Relaxed surfaces of ZnMg3Te4 (Pmn21)

Miller indices refer to the conventional cell with roughly a = 9.0 Å, b = 7.8 Å, c = 7.3 Å. A slab's termination, or an adsorbate's site, needn't be the most stable one. Unless it was free, the lattice is the bulk crystal's, which may come from another functional.

A (010) slab (12 Mg, 16 Te and 4 Zn atoms), relaxed in r2SCAN+rVV10:
32
Lattice="7.3496 0 0 0 8.9791 0 0 0 27.5073" pbc="T T F"
Te 4.432 4.49 6.96
Te 4.623 0 7.076
Mg 6.942 4.49 7.853
Zn 6.963 0 7.976
Mg 3.803 2.256 8.444
Mg 3.803 6.723 8.444
Te 0.94 2.17 8.557
Te 0.94 6.809 8.557
Te 4.636 2.319 11.145
Te 4.636 6.66 11.145
Mg 0.079 2.233 11.233
Mg 0.079 6.746 11.233
Zn 3.777 4.49 12.4
Mg 3.787 0 12.457
Te 1.12 4.49 12.455
Te 0.992 0 12.607
Te 4.667 4.49 14.9
Zn 0.102 0 15.108
Te 4.795 0 15.052
Mg 0.112 4.49 15.05
Mg 3.754 2.257 16.274
Mg 3.754 6.722 16.274
Te 0.961 2.171 16.362
Te 0.961 6.808 16.362
Te 4.615 2.319 18.95
Te 4.615 6.66 18.95
Mg 0.129 2.233 19.064
Mg 0.129 6.746 19.064
Zn 3.288 4.49 19.532
Mg 3.267 0 19.654
Te 0.948 4.49 20.431
Te 0.757 0 20.547

A (010) slab (12 Mg, 16 Te and 4 Zn atoms), relaxed in r2SCAN+rVV10:
32
Lattice="7.3496 0 0 0 8.9791 0 0 0 27.2568" pbc="T T F"
Te 4.447 2.314 6.933
Te 4.447 6.666 6.933
Mg 6.964 2.276 7.826
Mg 6.964 6.703 7.826
Mg 3.803 0 8.34
Zn 3.846 4.49 8.277
Te 1.093 4.49 8.457
Te 0.958 0 8.589
Te 4.649 4.49 10.853
Te 4.76 0 11.004
Zn 0.06 0 11.1
Mg 0.093 4.49 11.075
Te 0.968 2.16 12.342
Mg 3.765 2.264 12.263
Mg 3.765 6.715 12.263
Te 0.968 6.819 12.342
Te 4.643 2.329 14.914
Te 4.643 6.65 14.914
Mg 0.09 2.226 14.994
Mg 0.09 6.753 14.994
Mg 3.768 0 16.182
Zn 3.735 4.49 16.157
Te 1.086 4.49 16.253
Te 0.974 0 16.404
Te 4.633 4.49 18.668
Te 4.768 0 18.8
Mg 0.128 4.49 18.916
Zn 0.171 0 18.98
Mg 3.29 2.214 19.43
Mg 3.29 6.765 19.43
Te 0.773 2.176 20.324
Te 0.773 6.803 20.324

A (120) slab (18 Mg, 24 Te and 6 Zn atoms), relaxed in r2SCAN+rVV10:
48
Lattice="7.3496 0 0 0 19.5701 0 0 0 24.6368" pbc="T T F"
Te 4.518 1.395 7.012
Te 0.86 4.291 7.376
Mg 7.046 1.878 7.82
Mg 3.398 3.621 8.042
Te 4.543 9.235 7.976
Te 1.058 12.027 8.279
Mg 7.112 9.691 8.749
Te 4.729 16.879 8.762
Zn 3.423 11.321 8.956
Mg 3.864 19.461 9.24
Te 0.994 19.485 9.323
Zn 7.048 17.247 9.68
Mg 0.118 5.163 9.88
Te 4.651 5.097 10.012
Mg 3.796 7.772 10.203
Te 0.981 7.793 10.339
Te 4.655 12.834 10.713
Mg 0.138 12.881 10.739
Mg 3.785 15.51 10.935
Te 0.972 15.536 11.165
Mg 0.115 1.026 11.747
Te 4.65 1.064 11.707
Te 1.111 3.612 11.997
Zn 3.779 3.579 12.002
Te 4.785 8.747 12.64
Zn 0.104 8.781 12.635
Te 0.975 11.295 12.93
Mg 3.79 11.333 12.889
Te 4.647 16.393 13.472
Mg 0.111 16.419 13.702
Mg 3.813 19.048 13.898
Te 0.981 19.095 13.924
Te 4.656 4.566 14.298
Mg 0.121 4.587 14.434
Te 0.976 7.262 14.625
Mg 3.792 7.197 14.757
Zn 3.373 14.682 14.957
Te 4.669 12.445 15.314
Mg 0.189 12.468 15.397
Zn 7.098 1.039 15.681
Mg 3.438 2.669 15.888
Te 1.054 15.05 15.874
Te 4.733 0.332 16.358
Mg 7.073 8.738 16.595
Te 0.868 3.124 16.66
Mg 3.371 10.481 16.816
Te 4.535 8.068 17.26
Te 0.843 10.965 17.625

A (110) slab (12 Mg, 16 Te and 4 Zn atoms), relaxed in r2SCAN+rVV10:
32
Lattice="7.3496 0 0 0 11.8793 0 0 0 25.1482" pbc="T T F"
Te 1.028 2.635 6.972
Te 4.531 11.793 7.548
Zn 3.374 2.177 7.857
Mg 7.101 0.568 8.162
Te 0.843 6.913 8.344
Mg 0.176 4.317 9.006
Te 4.662 4.137 9.068
Mg 3.361 6.56 9.168
Mg 3.776 11.054 10.101
Te 0.964 11.072 10.219
Mg 0.11 8.404 10.525
Te 4.649 8.442 10.694
Te 0.975 3.314 11.554
Mg 3.786 3.383 11.635
Zn 0.091 0.846 12.087
Te 4.78 0.84 12.122
Te 1.105 7.646 13.026
Zn 3.766 7.64 13.061
Mg 0.111 5.102 13.513
Te 4.65 5.172 13.594
Te 0.974 0.044 14.455
Mg 3.784 0.082 14.624
Te 4.639 9.294 14.929
Mg 0.101 9.311 15.048
Mg 7.036 1.926 15.98
Mg 3.851 4.169 16.142
Te 0.987 4.349 16.08
Te 4.518 1.573 16.804
Mg 3.426 7.918 16.986
Zn 7.049 6.309 17.291
Te 0.856 8.572 17.6
Te 4.702 5.851 18.177

A (100) slab (12 Mg, 16 Te and 4 Zn atoms), relaxed in r2SCAN+rVV10 with the first 16 atoms held:
32
Lattice="7.3496 0 0 0 7.7778 0 0 0 30.1079" pbc="T T F"
Te 4.698 1.329 11.65
Zn 7.348 1.309 11.65
Mg 3.689 6.517 11.65
Te 0.897 6.594 11.65
Te 0.889 2.556 13.82
Mg 3.679 2.579 13.907
Mg 0.004 5.198 13.882
Te 4.564 5.222 13.969
Te 4.572 1.184 16.139
Mg 0.014 1.26 16.139
Te 1.024 6.448 16.139
Zn 3.673 6.468 16.139
Te 4.564 5.222 18.309
Mg 3.679 2.579 18.371
Mg 0.004 5.198 18.396
Te 0.889 2.556 18.458
Te 4.475 1.3 6.968
Te 0.982 6.321 6.985
Mg 7.047 0.821 7.717
Zn 3.357 6.91 7.741
Mg 3.719 2.549 9.313
Mg 0.059 5.222 9.343
Te 4.582 5.229 9.339
Te 0.905 2.556 9.5
Te 4.7 1.33 20.632
Te 0.886 6.589 20.64
Zn 0.036 1.357 20.697
Mg 3.705 6.495 20.685
Mg 3.373 3.007 22.364
Mg 7.013 4.794 22.351
Te 0.797 2.4 22.971
Te 4.472 5.368 23.088

A (120) slab (18 Mg, 24 Te and 6 Zn atoms), relaxed in r2SCAN+rVV10:
48
Lattice="7.3496 0 0 0 19.5701 0 0 0 24.4071" pbc="T T F"
Te 4.702 16.902 7.003
Te 0.86 0.028 7.317
Zn 7.074 17.362 7.804
Te 4.563 4.984 7.904
Mg 3.459 19.109 7.944
Te 0.896 8.015 8.281
Mg 7.108 5.58 8.646
Te 4.532 12.712 8.565
Mg 3.437 7.255 8.885
Mg 3.859 15.326 9.126
Te 0.994 15.477 9.128
Mg 7.039 13.053 9.445
Mg 0.102 1.038 9.774
Te 4.642 1.146 9.848
Zn 3.795 3.685 10.042
Te 1.108 3.638 10.061
Zn 0.124 8.729 10.679
Te 4.777 8.779 10.755
Mg 3.757 11.411 10.84
Te 0.953 11.245 11.094
Te 4.652 16.406 11.636
Mg 0.119 16.492 11.588
Mg 3.801 19.077 11.937
Te 0.986 19.116 11.996
Te 4.66 4.574 12.411
Mg 0.126 4.613 12.47
Mg 3.794 7.197 12.819
Te 0.978 7.283 12.771
Te 4.628 12.445 13.313
Mg 0.082 12.279 13.567
Te 1.102 14.91 13.652
Zn 3.798 14.961 13.728
Te 4.783 0.482 14.346
Zn 0.12 0.435 14.365
Te 0.967 2.974 14.559
Mg 3.777 3.081 14.633
Mg 3.364 10.637 14.962
Te 4.669 8.213 15.279
Mg 0.184 8.364 15.281
Mg 7.112 16.434 15.522
Te 0.858 10.978 15.842
Mg 3.433 18.11 15.761
Te 4.571 15.675 16.126
Mg 7.134 4.581 16.463
Te 0.888 18.706 16.503
Zn 3.399 6.328 16.603
Te 4.535 4.091 17.09
Te 1.027 6.788 17.404

A (110) slab (12 Mg, 16 Te and 4 Zn atoms), relaxed in r2SCAN+rVV10:
32
Lattice="7.3496 0 0 0 11.8793 0 0 0 25.0438" pbc="T T F"
Te 0.864 11.236 6.989
Te 4.542 8.263 7.564
Mg 3.382 10.706 7.834
Mg 7.089 9.042 8.104
Te 0.823 3.385 8.392
Zn 0.2 0.921 8.996
Te 4.794 0.837 9.115
Mg 3.393 3.195 9.13
Te 1.086 7.59 10.02
Zn 3.767 7.662 9.986
Mg 0.089 5.002 10.492
Te 4.632 5.186 10.55
Te 0.99 0.012 11.415
Mg 3.8 11.862 11.6
Te 4.65 9.236 11.965
Mg 0.109 9.277 11.997
Mg 3.784 4.302 13.047
Te 0.975 4.342 13.079
Mg 0.125 1.716 13.444
Te 4.665 1.687 13.628
Te 0.958 8.392 14.494
Mg 3.764 8.576 14.551
Te 4.761 5.988 15.023
Zn 0.092 5.916 15.058
Te 1.119 0.862 15.929
Mg 7.067 10.384 15.914
Zn 3.875 0.778 16.048
Te 4.498 10.193 16.652
Mg 3.414 4.537 16.939
Mg 7.057 2.872 17.21
Te 0.867 5.315 17.48
Te 4.538 2.343 18.055

A (100) slab (12 Mg, 16 Te and 4 Zn atoms), relaxed in r2SCAN+rVV10:
32
Lattice="7.3496 0 0 0 7.7778 0 0 0 32.4273" pbc="T T F"
Te 4.314 5.187 6.986
Mg 6.699 5.792 7.652
Te 4.744 1.436 9.227
Mg 3.867 6.56 9.284
Te 1.024 6.634 9.579
Zn 7.032 1.023 10.167
Mg 3.847 2.524 11.583
Te 1.013 2.575 11.746
Te 4.59 5.233 11.718
Mg 0.011 5.178 11.782
Te 4.663 1.189 13.914
Zn 3.778 6.466 13.904
Te 1.116 6.453 13.99
Mg 0.104 1.265 14.063
Te 4.668 5.214 16.072
Mg 3.781 2.57 16.164
Mg 0.106 5.208 16.264
Te 0.993 2.564 16.355
Te 4.791 1.325 18.437
Mg 3.779 6.513 18.364
Zn 0.103 1.312 18.523
Te 0.988 6.589 18.514
Mg 3.685 2.6 20.646
Te 0.915 2.545 20.709
Te 4.688 5.203 20.681
Mg 0.172 5.254 20.844
Zn 3.357 6.755 22.26
Te 4.699 1.144 22.849
Mg 0.192 1.218 23.144
Te 1.069 6.342 23.2
Mg 3.024 1.986 24.775
Te 0.639 2.591 25.441

A (010) slab (18 Mg, 24 Te and 6 Zn atoms), relaxed in r2SCAN+rVV10 with the first 16 atoms held:
48
Lattice="7.3496 0 0 0 8.9791 0 0 0 35.2851" pbc="T T F"
Te 4.572 4.49 14.938
Mg 0.014 4.49 15.014
Te 4.698 0 15.083
Zn 7.348 0 15.063
Te 0.889 2.17 16.309
Mg 3.679 2.257 16.333
Mg 3.679 6.722 16.333
Te 0.889 6.809 16.309
Mg 0.004 2.232 18.952
Te 4.564 2.319 18.976
Mg 0.004 6.747 18.952
Te 4.564 6.66 18.976
Te 1.024 4.49 20.202
Zn 3.673 4.49 20.222
Te 0.897 0 20.347
Mg 3.689 0 20.271
Te 4.342 4.49 6.974
Te 4.526 0 7.093
Mg 6.86 4.49 7.841
Zn 6.871 0 7.975
Te 0.854 2.169 8.545
Mg 3.718 2.259 8.463
Mg 3.718 6.72 8.463
Te 0.854 6.81 8.545
Mg 7.342 2.235 11.219
Te 4.551 2.32 11.166
Te 4.551 6.659 11.166
Mg 7.342 6.744 11.219
Te 1.039 4.49 12.435
Zn 3.698 4.49 12.433
Mg 3.71 0 12.481
Te 0.909 0 12.582
Te 4.584 4.49 22.704
Te 4.714 0 22.85
Mg 0.035 4.49 22.804
Zn 0.023 0 22.852
Te 0.876 2.169 24.119
Mg 3.667 2.255 24.066
Mg 3.667 6.724 24.066
Te 0.876 6.81 24.119
Te 4.529 2.32 26.74
Te 4.529 6.659 26.74
Mg 0.043 2.23 26.823
Mg 0.043 6.749 26.823
Zn 3.196 4.49 27.31
Mg 3.186 0 27.445
Te 0.851 4.49 28.192
Te 0.667 0 28.311
